Relaxed structures: Pm-3m NbIr3(110) on Pm-3m TaIr3(110)

1 cell of NbIr3(110) on 1 of TaIr3(110), with [001] along [001]; the film is strained by −0.1% and −0.1% in the plane and +0.2% along its normal. The learned potential PET-MAD placed the film on the substrate, for up to three pairs of terminations. DFT then relaxed up to 6 Å on each side of the interface, with the rest of the substrate held and the rest of the film rigid, and the same atoms of each slab alone.

The interface (30 Ir, 5 Nb and 5 Ta atoms), relaxed in r2SCAN+rVV10:
40
Lattice="3.886 0 0 0 5.4956 0 0 0 40.32" pbc="T T F"
Ir 1.943 1.356 7.233
Ir 1.946 4.144 7.232
Ta 0.001 0.003 8.406
Ir 0.003 2.75 8.516
Ir 1.945 1.372 9.873
Ir 1.942 4.121 9.874
Ir 0 0.001 11.231
Ta 3.885 2.749 11.215
Ir 1.943 1.374 12.608
Ir 1.943 4.122 12.608
Ta 0 0 13.982
Ir 0 2.748 13.982
Ir 1.943 1.375 15.363
Ir 1.943 4.121 15.363
Ir 0 0 16.732
Ta 0 2.748 16.724
Ir 1.943 1.373 18.111
Ir 1.943 4.122 18.111
Ta 0 0 19.478
Ir 0 2.748 19.484
Ir 1.943 1.375 20.858
Ir 1.943 4.121 20.858
Ir 0 0 22.236
Nb 0 2.748 22.228
Ir 1.943 1.373 23.614
Ir 1.943 4.123 23.614
Nb 0 0 24.975
Ir 0 2.748 24.994
Ir 1.943 1.374 26.356
Ir 1.943 4.12 26.36
Ir 0 -0.001 27.736
Nb 0 2.746 27.736
Ir 1.943 1.374 29.112
Ir 1.944 4.116 29.11
Ir 3.884 2.745 30.506
Nb 0 5.495 30.485
Ir 1.943 1.381 31.937
Ir 1.943 4.108 31.938
Nb 0.001 2.749 33.101
Ir 0.001 5.489 33.087

The strained slab of Pm-3m NbIr3(110) alone (15 Ir and 5 Nb atoms), relaxed in r2SCAN+rVV10:
20
Lattice="3.886 0 0 0 5.4956 0 0 0 25.6" pbc="T T F"
Ir 1.943 1.4 6.744
Ir 1.943 4.096 6.744
Nb 0 2.749 7.93
Ir 0 0.001 8.012
Ir 1.943 1.368 9.398
Ir 1.943 4.129 9.398
Nb 0 0.001 10.722
Ir 0 2.748 10.754
Ir 1.943 1.374 12.109
Ir 1.942 4.121 12.113
Ir 0 0 13.489
Nb 0 2.747 13.489
Ir 1.943 1.375 14.865
Ir 1.943 4.117 14.863
Nb 3.886 0 16.238
Ir 3.884 2.746 16.259
Ir 1.942 1.382 17.69
Ir 1.943 4.109 17.691
Ir 0.001 5.49 18.84
Nb 0.001 2.75 18.854

The interface (30 Ir, 5 Nb and 5 Ta atoms), relaxed in r2SCAN+rVV10:
40
Lattice="3.886 0 0 0 5.4956 0 0 0 40.32" pbc="T T F"
Ir 0 5.491 7.232
Ta 0.001 2.75 7.259
Ir 1.942 1.389 8.411
Ir 1.943 4.103 8.412
Ta 3.884 0 9.848
Ir 3.885 2.747 9.849
Ir 1.943 1.374 11.231
Ir 1.943 4.12 11.233
Ir 0 0 12.612
Ta 0 2.748 12.612
Ir 1.943 1.374 13.986
Ir 1.943 4.122 13.986
Ta 0 0 15.363
Ir 0 2.748 15.352
Ir 1.943 1.373 16.728
Ir 1.943 4.122 16.728
Ir 0 0 18.105
Ta 0 2.748 18.112
Ir 1.943 1.374 19.482
Ir 1.943 4.123 19.482
Nb 0 0.001 20.863
Ir 0 2.748 20.855
Ir 1.943 1.374 22.231
Ir 1.943 4.122 22.231
Ir 0 0 23.61
Nb 0 2.748 23.616
Ir 1.943 1.375 24.98
Ir 1.943 4.121 24.98
Ir 0 2.748 26.363
Nb 0 5.495 26.363
Ir 1.943 1.374 27.738
Ir 1.943 4.121 27.742
Ir 0 0.002 29.101
Nb 0.001 2.75 29.135
Ir 1.944 1.369 30.471
Ir 1.943 4.125 30.469
Ir 0.003 2.75 31.824
Nb 0.002 0.005 31.946
Ir 1.945 1.362 33.102
Ir 1.947 4.138 33.103

The strained slab of Pm-3m NbIr3(110) alone (15 Ir and 5 Nb atoms), relaxed in r2SCAN+rVV10:
20
Lattice="3.886 0 0 0 5.4956 0 0 0 25.6" pbc="T T F"
Nb 0 0.002 6.763
Ir 0 2.749 6.752
Ir 1.943 1.366 7.882
Ir 1.943 4.133 7.882
Ir 0 0.002 9.332
Nb 0 2.75 9.381
Ir 1.943 1.372 10.726
Ir 1.943 4.127 10.727
Nb 0 0.001 12.114
Ir 0 2.75 12.114
Ir 1.943 1.376 13.489
Ir 1.943 4.123 13.493
Ir 0 0.003 14.852
Nb 0.001 2.751 14.886
Ir 1.944 1.37 16.222
Ir 1.943 4.127 16.221
Ir 0.003 2.751 17.575
Nb 0.002 0.006 17.697
Ir 1.945 1.363 18.854
Ir 1.947 4.139 18.854

The interface (30 Ir, 5 Nb and 5 Ta atoms), relaxed in r2SCAN+rVV10:
40
Lattice="3.886 0 0 0 5.4956 0 0 0 40.32" pbc="T T F"
Ir 1.943 1.356 7.187
Ir 1.946 4.144 7.185
Ta 0.001 0.003 8.36
Ir 0.003 2.75 8.469
Ir 1.945 1.372 9.826
Ir 1.942 4.121 9.827
Ir 0 0.001 11.185
Ta 3.885 2.749 11.169
Ir 1.943 1.374 12.562
Ir 1.943 4.122 12.562
Ta 0 0 13.935
Ir 0 2.748 13.935
Ir 1.943 1.38 15.317
Ir 1.943 4.123 15.323
Ir 0 0.013 16.683
Ta 0 2.745 16.685
Ir 1.943 1.394 18.094
Ir 1.943 4.154 18.068
Ta 0 5.476 19.366
Ir 0 2.781 19.516
Ir 1.943 4.289 20.827
Nb 1.943 1.594 20.983
Ir 0 0.178 22.254
Ir 0 2.911 22.275
Ir 1.943 1.561 23.665
Nb 1.943 4.326 23.661
Ir 0 0.192 25.029
Ir 0 2.947 25.024
Nb 1.943 1.574 26.413
Ir 1.943 4.322 26.413
Ir 3.886 0.2 27.792
Ir 0 2.949 27.788
Ir 1.943 1.576 29.151
Nb 1.944 4.324 29.185
Ir 3.885 0.204 30.52
Ir 0.001 2.943 30.521
Ir 1.946 4.324 31.874
Nb 1.945 1.579 31.996
Ir 0.004 0.216 33.153
Ir 0.002 2.936 33.153
